Relaxed structures: Fm-3m SrF2(110) on P3121 BaZnO2(01-12)

3 cells of SrF2(110) on 1 of BaZnO2(01-12), with [001] along [2-1-10]; the film is strained by +1.5% and −0.7% in the plane and −0.3% along its normal. The learned potential PET-MAD placed the film on the substrate, for up to three pairs of terminations. DFT then relaxed up to 6 Å on each side of the interface, with the rest of the substrate held and the rest of the film rigid, and the same atoms of each slab alone.

The interface (21 Ba, 54 F, 42 O, 27 Sr and 21 Zn atoms), relaxed in r2SCAN+rVV10:
165
Lattice="5.8628 0 0 0 12.1664 0 0 0 50.4" pbc="T T F"
O 5.494 4.646 6.829
O 2.184 8.601 7.15
Ba 0.951 2.705 7.616
Ba 0.938 6.504 7.727
O 4.271 2.102 7.918
Zn 3.776 8.876 7.909
Zn 4.161 4.153 7.994
Ba 0.9 10.531 7.958
Zn 3.622 0.426 8.142
O 4.136 10.837 8.112
O 2.493 4.559 8.815
O 5.131 8.227 8.996
O 1.939 0.644 9.199
O 5.36 4.191 9.835
Zn 1.229 4.691 10.391
O 1.283 10.137 10.53
Ba 3.809 2.365 10.635
Ba 3.975 6.27 10.623
Zn 0.51 8.388 10.599
O 1.332 6.688 10.735
Ba 3.903 10.457 10.755
Zn 1.193 12.135 10.829
O 5.353 0.359 11.597
O 2.119 3.97 11.934
O 5.044 8.648 12.132
O 2.423 0.03 12.466
Zn 4.147 0.458 13.188
O 4.259 5.894 13.282
Zn 3.432 4.169 13.415
Ba 1.014 6.25 13.38
Ba 0.904 10.252 13.415
Ba 1.014 2.089 13.45
O 4.259 2.444 13.549
Zn 4.147 7.881 13.642
O 2.423 8.308 14.365
O 5.044 11.857 14.699
O 2.112 4.41 14.928
O 5.354 7.959 15.262
Zn 1.215 8.387 15.985
O 1.328 1.656 16.078
Ba 3.945 2.012 16.177
Ba 3.836 6.015 16.212
Ba 3.945 10.017 16.247
Zn 0.501 12.098 16.212
O 1.328 10.373 16.345
Zn 1.215 3.643 16.439
O 5.354 4.071 17.161
O 2.112 7.619 17.496
O 5.044 0.172 17.725
O 2.423 3.721 18.059
Zn 4.147 4.149 18.781
O 4.259 9.585 18.875
Ba 0.904 1.777 19.008
Ba 1.014 5.78 19.043
Zn 3.432 7.86 19.008
Ba 1.014 9.941 18.974
O 4.259 6.135 19.142
Zn 4.147 11.572 19.236
O 2.423 11.999 19.958
O 5.044 3.382 20.292
O 2.107 8.046 20.507
O 5.362 11.644 20.817
Ba 3.897 1.562 21.557
Zn 1.16 12.088 21.649
O 1.347 5.36 21.681
Ba 3.712 9.715 21.687
Ba 3.983 5.78 21.798
O 1.309 1.879 21.944
Zn 0.557 3.629 21.85
Zn 1.184 7.34 22.093
O 5.288 7.973 22.509
O 1.936 11.302 23.245
O 5.196 3.936 23.395
O 2.406 7.484 23.672
O 4.285 1.149 24.093
Zn 4.161 8.012 24.225
Zn 3.624 11.602 24.168
Zn 3.87 3.076 24.277
Ba 0.952 1.255 24.743
Ba 1.071 5.357 24.909
O 4.227 10.011 24.864
Ba 1.001 9.233 25.027
O 2.417 3.179 25.326
O 5.317 7.156 25.405
F 2.409 0.665 27.121
F 5.36 0.885 27.139
F 5.417 4.741 27.236
F 2.529 8.936 27.255
Sr 3.773 2.897 27.372
F 2.523 5.134 27.368
Sr 4.125 6.977 27.418
Sr 3.999 10.936 27.352
F 5.529 9.111 27.465
Sr 0.989 0.845 29.256
F 2.424 2.855 29.329
F 5.37 2.851 29.33
Sr 1.023 4.914 29.3
F 2.519 11.003 29.327
F 5.5 6.934 29.396
F 2.527 6.98 29.424
Sr 1.098 8.976 29.379
F 5.428 11.046 29.363
F 2.483 0.859 31.339
F 5.44 0.869 31.371
Sr 3.963 2.879 31.38
F 2.498 4.897 31.359
F 5.432 4.9 31.371
Sr 3.977 6.939 31.398
F 2.536 8.995 31.415
F 5.448 8.983 31.374
Sr 3.975 11.017 31.387
Sr 1.04 0.863 33.407
F 2.506 2.89 33.407
F 5.437 2.89 33.407
Sr 1.04 4.918 33.407
F 2.506 6.946 33.407
F 5.437 6.946 33.407
Sr 1.04 8.973 33.407
F 2.506 11.001 33.407
F 5.437 11.001 33.407
F 2.506 0.863 35.443
F 5.437 0.863 35.443
Sr 3.972 2.89 35.443
F 2.506 4.918 35.443
F 5.437 4.918 35.443
Sr 3.972 6.946 35.443
F 2.506 8.973 35.443
F 5.437 8.973 35.443
Sr 3.972 11.001 35.443
Sr 1.04 0.863 37.478
F 2.506 2.89 37.478
F 5.437 2.89 37.478
Sr 1.04 4.918 37.478
F 2.506 6.946 37.478
F 5.437 6.946 37.478
Sr 1.04 8.973 37.478
F 2.506 11.001 37.478
F 5.437 11.001 37.478
F 2.503 0.861 39.528
F 5.446 0.862 39.528
Sr 3.972 2.891 39.49
F 2.503 4.917 39.528
F 5.446 4.917 39.528
Sr 3.972 6.947 39.49
F 2.503 8.972 39.528
F 5.446 8.973 39.528
Sr 3.972 11.002 39.49
F 2.502 2.888 41.52
F 5.438 2.888 41.519
F 2.502 6.944 41.52
F 5.438 6.943 41.519
F 2.502 10.999 41.52
F 5.438 10.999 41.519
Sr 1.04 0.86 41.614
Sr 1.04 4.915 41.614
Sr 1.04 8.971 41.614
Sr 3.972 2.886 43.419
Sr 3.972 6.941 43.419
Sr 3.972 10.997 43.419
F 2.605 0.858 43.559
F 5.341 0.859 43.557
F 2.605 4.914 43.559
F 5.341 4.914 43.557
F 2.605 8.969 43.559
F 5.341 8.97 43.557

The strained slab of Fm-3m SrF2(110) alone (54 F and 27 Sr atoms), relaxed in r2SCAN+rVV10:
81
Lattice="5.8628 0 0 0 12.1664 0 0 0 30.24" pbc="T T F"
F 2.607 0.862 7.005
F 5.343 0.863 7.004
F 2.606 4.916 7.005
F 5.344 4.918 7.004
F 2.607 8.971 7.006
F 5.343 8.972 7.005
Sr 3.975 2.889 7.145
Sr 3.975 6.945 7.145
Sr 3.975 11 7.146
Sr 1.044 0.864 8.945
Sr 1.043 4.919 8.945
Sr 1.044 8.974 8.946
F 2.506 2.891 9.041
F 5.444 2.891 9.041
F 2.505 6.946 9.041
F 5.442 6.947 9.042
F 2.506 11.002 9.043
F 5.444 11.002 9.042
F 2.503 0.864 11.037
F 5.444 0.865 11.038
F 2.504 4.92 11.038
F 5.446 4.921 11.038
F 2.504 8.976 11.038
F 5.445 8.976 11.038
Sr 3.974 2.894 11.073
Sr 3.974 6.949 11.073
Sr 3.974 11.005 11.073
Sr 1.042 0.866 13.085
F 2.508 2.893 13.085
F 5.439 2.893 13.085
Sr 1.042 4.921 13.085
F 2.508 6.949 13.085
F 5.439 6.949 13.085
Sr 1.042 8.977 13.085
F 2.508 11.004 13.085
F 5.439 11.004 13.085
F 2.508 0.866 15.12
F 5.439 0.866 15.12
Sr 3.973 2.893 15.12
F 2.508 4.921 15.12
F 5.439 4.921 15.12
Sr 3.973 6.949 15.12
F 2.508 8.977 15.12
F 5.439 8.977 15.12
Sr 3.973 11.004 15.12
Sr 1.042 0.866 17.156
F 2.508 2.893 17.156
F 5.439 2.893 17.156
Sr 1.042 4.921 17.156
F 2.508 6.949 17.156
F 5.439 6.949 17.156
Sr 1.042 8.977 17.156
F 2.508 11.004 17.156
F 5.439 11.004 17.156
F 2.504 0.864 19.206
F 5.447 0.865 19.205
Sr 3.974 2.894 19.168
F 2.504 4.92 19.206
F 5.447 4.92 19.205
Sr 3.974 6.95 19.168
F 2.504 8.975 19.206
F 5.447 8.976 19.205
Sr 3.974 11.005 19.168
F 2.504 2.891 21.198
F 5.44 2.891 21.197
F 2.504 6.947 21.198
F 5.44 6.946 21.197
F 2.504 11.002 21.198
F 5.44 11.002 21.197
Sr 1.042 0.863 21.292
Sr 1.042 4.919 21.292
Sr 1.042 8.974 21.292
Sr 3.973 2.889 23.097
Sr 3.973 6.944 23.097
Sr 3.973 11 23.097
F 2.606 0.861 23.236
F 5.343 0.862 23.234
F 2.606 4.917 23.236
F 5.343 4.917 23.234
F 2.606 8.972 23.236
F 5.343 8.973 23.234
